Relaxed structures: Fm-3m Pt(100) on Pnma TiSi(210)

13 cells of Pt(100) on 2 of TiSi(210), with [05-1] along [1-20]; the film is strained by −0.6% and −2.9% in the plane and +2.8% along its normal. The learned potential PET-MAD placed the film on the substrate, for up to three pairs of terminations. DFT then relaxed up to 6 Å on each side of the interface, with the rest of the substrate held and the rest of the film rigid, and the same atoms of each slab alone.

The interface (Pt78Si40Ti40), relaxed in r2SCAN+rVV10:
158
Lattice="0 9.7399 0 -9.9762 0 0 0 0 35.84" pbc="T T F"
Si -9.239 1.668 6.702
Si -4.251 1.668 6.702
Si -8.221 6.538 6.701
Si -3.233 6.538 6.701
Ti -8.096 4.033 7.141
Ti -3.108 4.033 7.141
Ti -9.363 8.901 7.139
Ti -4.375 8.901 7.139
Si -5.653 3.433 7.415
Si -0.665 3.433 7.415
Si -6.817 8.303 7.413
Si -1.829 8.303 7.413
Ti -6.835 1.139 7.558
Ti -1.847 1.139 7.558
Ti -5.636 6.01 7.56
Ti -0.648 6.01 7.56
Si -9.316 4.338 9.284
Si -4.328 4.338 9.284
Si -8.144 9.208 9.283
Si -3.156 9.208 9.283
Ti -9.322 1.777 9.37
Ti -4.334 1.777 9.37
Ti -8.137 6.647 9.37
Ti -3.149 6.647 9.37
Ti -6.868 3.752 9.881
Ti -1.88 3.752 9.881
Ti -5.604 8.623 9.881
Ti -0.616 8.623 9.881
Si -6.733 1.203 10.06
Si -1.745 1.203 10.06
Si -5.738 6.073 10.061
Si -0.75 6.073 10.061
Si -8.204 2.121 11.676
Si -3.216 2.121 11.676
Si -9.254 6.991 11.676
Si -4.266 6.991 11.676
Ti -9.337 4.425 11.822
Ti -4.349 4.425 11.822
Ti -8.121 9.295 11.822
Ti -3.133 9.295 11.822
Ti -5.627 1.549 12.313
Ti -0.639 1.549 12.313
Ti -6.843 6.419 12.313
Ti -1.855 6.419 12.313
Si -1.762 3.849 12.492
Si -6.767 3.855 12.466
Si -5.712 8.724 12.467
Si -0.723 8.726 12.459
Si -8.231 4.798 14.109
Si -3.234 4.783 14.113
Si -9.243 9.687 14.075
Si -4.254 9.661 14.104
Ti -4.374 7.102 14.238
Ti -3.11 2.234 14.265
Ti -8.105 2.251 14.264
Ti -9.34 7.134 14.253
Si -5.663 1.668 14.825
Ti -5.641 4.242 14.771
Si -1.788 6.52 14.79
Ti -6.848 9.107 14.794
Ti -1.832 9.111 14.78
Si -0.684 1.677 14.891
Ti -0.652 4.228 14.915
Si -6.788 6.542 14.863
Si -3.145 7.496 16.427
Si -4.306 2.633 16.537
Ti -9.325 0.059 16.597
Si -8.161 7.47 16.609
Ti -4.365 0.011 16.693
Si -9.32 2.6 16.684
Ti -8.127 4.901 16.677
Ti -3.136 4.974 16.69
Ti -0.571 6.818 16.916
Ti -6.822 2.045 16.973
Ti -5.548 6.984 17.037
Ti -1.968 1.955 17.069
Si -5.71 4.389 17.311
Si -1.68 9.086 17.32
Si -6.888 9.279 17.324
Si -0.79 4.333 17.603
Pt -4.354 1.773 18.776
Pt -3.417 7.744 18.755
Pt -7.424 6.968 18.877
Pt -9.763 8.463 18.903
Pt -8.08 0.89 18.973
Pt -0.31 2.398 19.011
Pt -2.73 3.885 19.061
Pt -8.909 4.743 19.104
Pt -4.939 5.537 19.137
Pt -6.664 3.247 19.176
Pt -1.271 6.181 19.2
Pt -5.625 9.166 19.177
Pt -2.062 0.385 19.276
Pt -0.039 0.584 21.137
Pt -6.165 1.33 21.122
Pt -4.646 3.572 21.134
Pt -6.974 5.145 21.141
Pt -9.279 6.607 21.131
Pt -7.75 8.809 21.069
Pt -2.386 2.122 21.241
Pt -8.48 2.821 21.158
Pt -0.822 4.297 21.205
Pt -3.146 5.841 21.181
Pt -5.424 7.342 21.151
Pt -1.613 8.074 21.15
Pt -3.88 9.585 21.191
Pt -8.104 0.947 23.137
Pt -6.579 3.213 23.147
Pt -9.651 8.454 23.149
Pt -5.828 9.204 23.147
Pt -1.966 0.204 23.182
Pt -4.295 1.708 23.188
Pt -0.42 2.449 23.185
Pt -2.762 3.969 23.194
Pt -8.874 4.716 23.16
Pt -5.069 5.463 23.164
Pt -1.208 6.205 23.169
Pt -7.366 6.978 23.152
Pt -3.52 7.704 23.177
Pt -0.063 0.588 25.169
Pt -6.203 1.338 25.169
Pt -2.366 2.087 25.169
Pt -8.505 2.836 25.169
Pt -4.668 3.585 25.169
Pt -0.831 4.335 25.169
Pt -6.97 5.084 25.169
Pt -3.133 5.833 25.169
Pt -9.272 6.582 25.169
Pt -5.435 7.331 25.169
Pt -1.598 8.081 25.169
Pt -7.737 8.83 25.169
Pt -3.9 9.579 25.169
Pt -1.984 0.213 27.183
Pt -8.123 0.963 27.183
Pt -4.286 1.712 27.183
Pt -0.449 2.461 27.183
Pt -6.588 3.21 27.183
Pt -2.751 3.96 27.183
Pt -8.89 4.709 27.183
Pt -5.053 5.458 27.183
Pt -1.216 6.207 27.183
Pt -7.356 6.957 27.183
Pt -3.518 7.706 27.183
Pt -9.658 8.455 27.183
Pt -5.821 9.204 27.183
Pt -0.066 0.589 29.147
Pt -6.205 1.338 29.147
Pt -2.369 2.087 29.147
Pt -8.508 2.837 29.147
Pt -4.671 3.586 29.147
Pt -0.834 4.335 29.147
Pt -6.973 5.084 29.147
Pt -3.136 5.833 29.147
Pt -9.275 6.583 29.147
Pt -5.438 7.332 29.147
Pt -1.601 8.081 29.147
Pt -7.74 8.83 29.147
Pt -3.903 9.579 29.147

The strained slab of Fm-3m Pt(100) alone (Pt78), relaxed in r2SCAN+rVV10:
78
Lattice="0 9.7399 0 -9.9762 0 0 0 0 23.04" pbc="T T F"
Pt -1.973 0.192 6.546
Pt -8.112 0.941 6.547
Pt -4.276 1.69 6.547
Pt -0.438 2.439 6.547
Pt -6.578 3.189 6.547
Pt -2.74 3.938 6.547
Pt -8.88 4.687 6.547
Pt -5.043 5.436 6.547
Pt -1.206 6.185 6.547
Pt -7.345 6.935 6.547
Pt -3.508 7.684 6.547
Pt -9.648 8.433 6.547
Pt -5.81 9.182 6.546
Pt -0.055 0.566 8.509
Pt -6.194 1.315 8.509
Pt -2.357 2.064 8.509
Pt -8.496 2.813 8.509
Pt -4.659 3.563 8.509
Pt -0.822 4.312 8.509
Pt -6.961 5.061 8.509
Pt -3.124 5.81 8.509
Pt -9.264 6.56 8.509
Pt -5.426 7.309 8.509
Pt -1.589 8.058 8.509
Pt -7.729 8.807 8.509
Pt -3.892 9.557 8.509
Pt -1.973 0.191 10.51
Pt -8.112 0.94 10.509
Pt -4.275 1.689 10.509
Pt -0.438 2.438 10.51
Pt -6.577 3.188 10.509
Pt -2.74 3.937 10.51
Pt -8.88 4.686 10.509
Pt -5.043 5.435 10.51
Pt -1.206 6.185 10.51
Pt -7.345 6.934 10.509
Pt -3.508 7.683 10.51
Pt -9.647 8.432 10.509
Pt -5.81 9.181 10.51
Pt -0.054 0.565 12.523
Pt -6.193 1.314 12.523
Pt -2.356 2.063 12.523
Pt -8.496 2.813 12.523
Pt -4.659 3.562 12.523
Pt -0.822 4.311 12.523
Pt -6.961 5.06 12.523
Pt -3.124 5.809 12.523
Pt -9.263 6.559 12.523
Pt -5.426 7.308 12.523
Pt -1.589 8.057 12.523
Pt -7.728 8.806 12.523
Pt -3.891 9.556 12.523
Pt -1.974 0.19 14.536
Pt -8.114 0.939 14.536
Pt -4.277 1.688 14.536
Pt -0.44 2.438 14.536
Pt -6.579 3.187 14.536
Pt -2.742 3.936 14.536
Pt -8.881 4.685 14.536
Pt -5.044 5.435 14.536
Pt -1.207 6.184 14.536
Pt -7.346 6.933 14.536
Pt -3.509 7.682 14.536
Pt -9.649 8.431 14.536
Pt -5.811 9.181 14.536
Pt -0.057 0.565 16.5
Pt -6.196 1.315 16.5
Pt -2.359 2.064 16.5
Pt -8.498 2.813 16.5
Pt -4.662 3.562 16.5
Pt -0.825 4.311 16.5
Pt -6.964 5.061 16.5
Pt -3.127 5.81 16.5
Pt -9.266 6.559 16.5
Pt -5.429 7.308 16.5
Pt -1.592 8.058 16.5
Pt -7.731 8.807 16.5
Pt -3.894 9.556 16.5
